Relaxed structures from a DFT study of cyclo[C(CCH3)CCHCHCH] adsorbed on Si-terminated CoSi2(111)

They can include metastable forms and reference structures, such as a clean host or a free molecule. Learned potentials proposed many of the starting structures, and made any amorphous part.

A slab (C7Co36H6Si72), relaxed in rev-vdW-DF2 with the first 54 atoms held:
121
Lattice="11.3475 0 0 -5.6737 9.8272 0 0 0 27.5" pbc="T T F"
Si 0 2.184 6
Si 3.783 2.184 6
Si 7.565 2.184 6
Si -1.891 5.46 6
Si 1.891 5.46 6
Si 5.674 5.46 6
Si -3.782 8.735 6
Si 0 8.735 6
Si 3.783 8.735 6
Co 1.891 1.092 6.772
Co 5.674 1.092 6.772
Co 9.456 1.092 6.772
Co 0 4.368 6.772
Co 3.783 4.368 6.772
Co 7.565 4.368 6.772
Co -1.891 7.643 6.772
Co 1.891 7.643 6.772
Co 5.674 7.643 6.772
Si 0 0 7.544
Si 3.783 0 7.544
Si 7.565 0 7.544
Si -1.891 3.276 7.544
Si 1.891 3.276 7.544
Si 5.674 3.276 7.544
Si -3.783 6.552 7.544
Si 0 6.552 7.544
Si 3.783 6.552 7.544
Si 1.891 1.092 9.088
Si 5.674 1.092 9.088
Si 9.456 1.092 9.088
Si 0 4.368 9.088
Si 3.783 4.368 9.088
Si 7.565 4.368 9.088
Si -1.891 7.643 9.088
Si 1.891 7.643 9.088
Si 5.674 7.643 9.088
Co 0 0 9.861
Co 3.783 0 9.861
Co 7.565 0 9.861
Co -1.891 3.276 9.861
Co 1.891 3.276 9.861
Co 5.674 3.276 9.861
Co -3.783 6.552 9.861
Co 0 6.552 9.861
Co 3.783 6.552 9.861
Si 0 2.184 10.633
Si 3.783 2.184 10.633
Si 7.565 2.184 10.633
Si -1.891 5.46 10.633
Si 1.891 5.46 10.633
Si 5.674 5.46 10.633
Si -3.782 8.735 10.633
Si 0 8.735 10.633
Si 3.783 8.735 10.633
Si -1.864 3.253 12.19
Si 1.922 3.267 12.19
Si 5.704 3.256 12.191
Si -3.755 6.535 12.189
Si 0.031 6.534 12.192
Si 3.809 6.539 12.187
Si -5.652 9.801 12.194
Si -1.859 9.805 12.193
Si 1.917 9.802 12.182
Co 0.033 2.169 12.93
Co 3.806 2.169 12.929
Co -1.87 5.44 12.934
Co 5.701 5.446 12.937
Co 1.92 5.45 12.94
Co -3.755 8.717 12.938
Co 0.025 8.712 12.95
Co 7.591 2.161 12.953
Co 3.801 8.714 12.96
Si 1.915 1.075 13.704
Si 5.693 1.074 13.695
Si 9.482 1.076 13.69
Si 0.023 4.356 13.701
Si 3.806 4.36 13.7
Si 7.586 4.353 13.704
Si -1.869 7.629 13.717
Si 1.906 7.631 13.749
Si 5.69 7.631 13.713
Si 0.034 2.175 15.239
Si 3.802 2.189 15.239
Si -1.879 5.446 15.241
Si 1.923 5.45 15.249
Si 5.717 5.441 15.242
Si 7.589 2.166 15.28
Si -3.771 8.72 15.25
Si 0.025 8.706 15.273
Si 3.771 8.707 15.273
Co 1.92 1.081 16.01
Co 5.675 1.085 15.981
Co 9.508 1.082 15.973
Co 0.029 4.36 16.003
Co 3.807 4.391 16.002
Co 7.59 4.354 16.015
Co -1.886 7.634 16.029
Co 5.676 7.625 16.02
Co 1.861 7.591 16.11
Si 7.559 0.027 16.686
Si -1.855 3.273 16.657
Si 1.914 3.261 16.654
Si 5.674 3.27 16.664
Si -3.779 6.548 16.696
Si -0.053 6.509 16.688
Si -5.637 9.815 16.663
Si -1.884 9.823 16.679
Si 3.822 6.571 16.767
C 2.486 7.289 18.045
C 2.375 9.784 18.482
H 2.268 5.154 18.685
H 7.809 2.069 18.892
C 2.625 8.492 18.912
C 2.399 6.198 18.965
C 8.015 1.126 19.418
H 8.97 1.235 19.957
H 7.225 0.983 20.174
C 2.58 6.662 20.293
C 2.725 8.04 20.27
H 2.825 8.689 21.138
H 2.591 6.028 21.178

A slab (C7Co36H6Si72), relaxed in rev-vdW-DF2 with the first 54 atoms held:
121
Lattice="11.3475 0 0 -5.6737 9.8272 0 0 0 27.5" pbc="T T F"
Si 0 2.184 6
Si 3.783 2.184 6
Si 7.565 2.184 6
Si -1.891 5.46 6
Si 1.891 5.46 6
Si 5.674 5.46 6
Si -3.782 8.735 6
Si 0 8.735 6
Si 3.783 8.735 6
Co 1.891 1.092 6.772
Co 5.674 1.092 6.772
Co 9.456 1.092 6.772
Co 0 4.368 6.772
Co 3.783 4.368 6.772
Co 7.565 4.368 6.772
Co -1.891 7.643 6.772
Co 1.891 7.643 6.772
Co 5.674 7.643 6.772
Si 0 0 7.544
Si 3.783 0 7.544
Si 7.565 0 7.544
Si -1.891 3.276 7.544
Si 1.891 3.276 7.544
Si 5.674 3.276 7.544
Si -3.783 6.552 7.544
Si 0 6.552 7.544
Si 3.783 6.552 7.544
Si 1.891 1.092 9.088
Si 5.674 1.092 9.088
Si 9.456 1.092 9.088
Si 0 4.368 9.088
Si 3.783 4.368 9.088
Si 7.565 4.368 9.088
Si -1.891 7.643 9.088
Si 1.891 7.643 9.088
Si 5.674 7.643 9.088
Co 0 0 9.861
Co 3.783 0 9.861
Co 7.565 0 9.861
Co -1.891 3.276 9.861
Co 1.891 3.276 9.861
Co 5.674 3.276 9.861
Co -3.783 6.552 9.861
Co 0 6.552 9.861
Co 3.783 6.552 9.861
Si 0 2.184 10.633
Si 3.783 2.184 10.633
Si 7.565 2.184 10.633
Si -1.891 5.46 10.633
Si 1.891 5.46 10.633
Si 5.674 5.46 10.633
Si -3.782 8.735 10.633
Si 0 8.735 10.633
Si 3.783 8.735 10.633
Si -1.864 3.238 12.196
Si 1.921 3.245 12.183
Si 5.687 3.246 12.181
Si 0.02 6.538 12.186
Si 3.806 6.526 12.183
Si -3.758 6.553 12.191
Si -5.639 9.811 12.195
Si -1.869 9.823 12.188
Si 1.906 9.812 12.191
Co -1.872 5.438 12.909
Co 1.905 5.442 12.931
Co 5.7 5.443 12.931
Co 0.014 8.725 12.934
Co 3.802 8.712 12.918
Co 0.038 2.156 12.964
Co 3.802 2.162 12.986
Co 7.577 2.161 12.955
Co -3.752 8.741 12.97
Si 9.475 1.076 13.695
Si 0.013 4.355 13.686
Si 3.794 4.355 13.674
Si 7.584 4.354 13.682
Si -1.871 7.625 13.698
Si 1.902 7.633 13.688
Si 5.694 7.635 13.69
Si 1.92 1.088 13.796
Si 5.686 1.07 13.763
Si -1.891 5.443 15.209
Si 1.896 5.45 15.241
Si 5.678 5.472 15.228
Si 0.029 8.717 15.239
Si 3.786 8.703 15.21
Si 3.812 2.148 15.299
Si 0.045 2.17 15.283
Si 7.541 2.162 15.273
Si -3.739 8.756 15.297
Co 3.79 4.348 15.945
Co 9.466 1.088 15.991
Co -0.016 4.365 15.982
Co 7.563 4.36 15.977
Co -1.873 7.6 16
Co 1.903 7.622 15.998
Co 5.696 7.636 15.993
Co 5.686 1.014 16.149
Co 1.916 1.118 16.185
Si 9.447 3.28 16.627
Si 3.791 6.535 16.647
Si 1.952 9.773 16.649
Si 5.615 9.784 16.598
Si 5.706 3.324 16.728
Si -3.771 6.53 16.655
Si 0.007 6.529 16.659
Si 1.829 3.384 16.783
Si -1.834 9.659 16.815
C 5.458 1.997 18.02
C 3.121 0.942 18.122
C 1.785 1.396 18.381
C 4.036 2.006 18.462
H 0.954 0.783 18.731
H 7.507 1.912 18.776
C 1.891 2.826 18.78
C 3.31 3.087 18.939
C 6.473 1.763 19.124
H 3.725 4.059 19.206
H 1.114 3.329 19.36
H 6.388 0.74 19.528
H 6.294 2.46 19.962

A slab (C7Co36H6Si72), relaxed in rev-vdW-DF2 with the first 54 atoms held:
121
Lattice="11.3475 0 0 -5.6737 9.8272 0 0 0 27.5" pbc="T T F"
Si 0 2.184 6
Si 3.783 2.184 6
Si 7.565 2.184 6
Si -1.891 5.46 6
Si 1.891 5.46 6
Si 5.674 5.46 6
Si -3.782 8.735 6
Si 0 8.735 6
Si 3.783 8.735 6
Co 1.891 1.092 6.772
Co 5.674 1.092 6.772
Co 9.456 1.092 6.772
Co 0 4.368 6.772
Co 3.783 4.368 6.772
Co 7.565 4.368 6.772
Co -1.891 7.643 6.772
Co 1.891 7.643 6.772
Co 5.674 7.643 6.772
Si 0 0 7.544
Si 3.783 0 7.544
Si 7.565 0 7.544
Si -1.891 3.276 7.544
Si 1.891 3.276 7.544
Si 5.674 3.276 7.544
Si -3.783 6.552 7.544
Si 0 6.552 7.544
Si 3.783 6.552 7.544
Si 1.891 1.092 9.088
Si 5.674 1.092 9.088
Si 9.456 1.092 9.088
Si 0 4.368 9.088
Si 3.783 4.368 9.088
Si 7.565 4.368 9.088
Si -1.891 7.643 9.088
Si 1.891 7.643 9.088
Si 5.674 7.643 9.088
Co 0 0 9.861
Co 3.783 0 9.861
Co 7.565 0 9.861
Co -1.891 3.276 9.861
Co 1.891 3.276 9.861
Co 5.674 3.276 9.861
Co -3.783 6.552 9.861
Co 0 6.552 9.861
Co 3.783 6.552 9.861
Si 0 2.184 10.633
Si 3.783 2.184 10.633
Si 7.565 2.184 10.633
Si -1.891 5.46 10.633
Si 1.891 5.46 10.633
Si 5.674 5.46 10.633
Si -3.782 8.735 10.633
Si 0 8.735 10.633
Si 3.783 8.735 10.633
Si -1.875 3.263 12.195
Si 1.921 3.254 12.185
Si 5.723 3.261 12.194
Si -3.752 6.537 12.186
Si 0.022 6.539 12.195
Si 3.822 6.543 12.197
Si -5.655 9.809 12.175
Si -1.863 9.803 12.182
Si 1.917 9.808 12.203
Co 0.007 2.17 12.929
Co 3.829 2.168 12.924
Co -1.874 5.45 12.941
Co 1.918 5.441 12.921
Co 5.716 5.447 12.943
Co -3.765 8.718 12.93
Co 7.597 2.166 12.962
Co 0.013 8.719 12.957
Co 3.811 8.729 12.963
Si 1.912 1.085 13.633
Si 5.697 1.077 13.732
Si 9.48 1.077 13.748
Si 0.012 4.361 13.697
Si 3.81 4.361 13.69
Si 7.589 4.357 13.748
Si -1.881 7.631 13.738
Si 1.909 7.635 13.702
Si 5.696 7.631 13.725
Si 0.008 2.2 15.231
Si 3.821 2.2 15.224
Si 1.914 5.432 15.223
Si -3.771 8.744 15.205
Si 7.599 2.147 15.285
Si -1.877 5.445 15.257
Si 5.708 5.445 15.26
Si -0.013 8.721 15.286
Si 3.846 8.723 15.298
Co 1.913 1.128 15.888
Co 0.01 4.36 16.006
Co 3.817 4.357 15.998
Co 1.908 7.636 15.993
Co 5.668 1.062 16.051
Co 9.529 1.053 16.078
Co 7.589 4.336 16.078
Co -1.905 7.603 16.074
Co 5.722 7.596 16.075
Si 1.91 3.277 16.648
Si 0.051 6.516 16.645
Si 3.761 6.516 16.618
Si 5.681 3.249 16.709
Si -1.865 3.251 16.719
Si 1.906 9.815 16.692
Si 0.151 0.031 16.83
Si 3.704 0.064 16.759
Si 7.569 6.493 16.767
C -2.394 8.491 17.939
C 6.213 8.395 17.982
C -3.749 8.004 18.407
H 4.172 8.453 18.737
H -0.379 8.182 18.847
C -1.445 7.953 18.876
C 5.166 8.098 19.047
H 5.082 7.019 19.264
C -3.479 7.23 19.582
C -2.104 7.195 19.846
H 5.429 8.607 19.992
H 7.109 6.717 20.168
H -1.63 6.643 20.655

A slab (C7Co36H6Si72), relaxed in rev-vdW-DF2 with the first 54 atoms held:
121
Lattice="11.3475 0 0 -5.6737 9.8272 0 0 0 27.5" pbc="T T F"
Si 0 2.184 6
Si 3.783 2.184 6
Si 7.565 2.184 6
Si -1.891 5.46 6
Si 1.891 5.46 6
Si 5.674 5.46 6
Si -3.782 8.735 6
Si 0 8.735 6
Si 3.783 8.735 6
Co 1.891 1.092 6.772
Co 5.674 1.092 6.772
Co 9.456 1.092 6.772
Co 0 4.368 6.772
Co 3.783 4.368 6.772
Co 7.565 4.368 6.772
Co -1.891 7.643 6.772
Co 1.891 7.643 6.772
Co 5.674 7.643 6.772
Si 0 0 7.544
Si 3.783 0 7.544
Si 7.565 0 7.544
Si -1.891 3.276 7.544
Si 1.891 3.276 7.544
Si 5.674 3.276 7.544
Si -3.783 6.552 7.544
Si 0 6.552 7.544
Si 3.783 6.552 7.544
Si 1.891 1.092 9.088
Si 5.674 1.092 9.088
Si 9.456 1.092 9.088
Si 0 4.368 9.088
Si 3.783 4.368 9.088
Si 7.565 4.368 9.088
Si -1.891 7.643 9.088
Si 1.891 7.643 9.088
Si 5.674 7.643 9.088
Co 0 0 9.861
Co 3.783 0 9.861
Co 7.565 0 9.861
Co -1.891 3.276 9.861
Co 1.891 3.276 9.861
Co 5.674 3.276 9.861
Co -3.783 6.552 9.861
Co 0 6.552 9.861
Co 3.783 6.552 9.861
Si 0 2.184 10.633
Si 3.783 2.184 10.633
Si 7.565 2.184 10.633
Si -1.891 5.46 10.633
Si 1.891 5.46 10.633
Si 5.674 5.46 10.633
Si -3.782 8.735 10.633
Si 0 8.735 10.633
Si 3.783 8.735 10.633
Si 0.022 0.003 12.195
Si -1.857 3.245 12.195
Si 1.924 3.26 12.203
Si 5.703 3.254 12.195
Si -3.746 6.538 12.184
Si 0.035 6.534 12.177
Si 3.802 6.542 12.196
Si -1.855 9.82 12.181
Si 1.917 9.817 12.186
Co 7.591 2.164 12.945
Co -1.854 5.426 12.927
Co 5.704 5.452 12.921
Co -3.76 8.738 12.926
Co 0.03 8.722 12.93
Co 3.8 8.736 12.939
Co 0.028 2.178 12.963
Co 3.815 2.162 12.959
Co 1.911 5.446 12.958
Si -1.871 7.627 13.635
Si 1.915 1.085 13.732
Si 5.702 1.074 13.74
Si 9.476 1.084 13.746
Si 0.025 4.362 13.749
Si 3.804 4.354 13.702
Si 7.587 4.351 13.7
Si 1.913 7.635 13.72
Si 5.687 7.64 13.688
Si -1.882 5.427 15.231
Si 5.711 5.457 15.222
Si -3.792 8.725 15.226
Si 0.011 8.711 15.205
Si 3.825 2.146 15.286
Si 0.041 2.197 15.286
Si 7.595 2.172 15.261
Si 1.896 5.486 15.294
Si 3.804 8.739 15.254
Co -1.907 7.611 15.891
Co 3.805 4.353 15.994
Co 7.592 4.351 16.01
Co 5.687 7.648 15.995
Co 1.944 1.069 16.052
Co 5.736 1.075 16.072
Co 9.495 1.096 16.076
Co 0.023 4.419 16.079
Co 1.93 7.678 16.071
Si 5.701 3.317 16.648
Si -3.776 6.546 16.648
Si 3.841 6.525 16.613
Si -1.862 3.287 16.719
Si 1.911 3.274 16.693
Si -5.636 9.823 16.707
Si 7.63 0.006 16.762
Si -0.078 6.642 16.833
Si -1.886 9.698 16.761
C 5.211 0.213 17.939
C 1 7.72 17.978
C 0.646 9.118 18.398
H 1.966 5.925 18.744
H 4.477 2.117 18.84
C 5.213 1.312 18.865
C 1.78 6.967 19.047
H 2.759 7.431 19.258
C 1.196 9.751 19.562
C 6.212 1.133 19.823
H 1.21 6.949 19.994
H 2.029 9.358 20.14
H 6.464 1.828 20.622
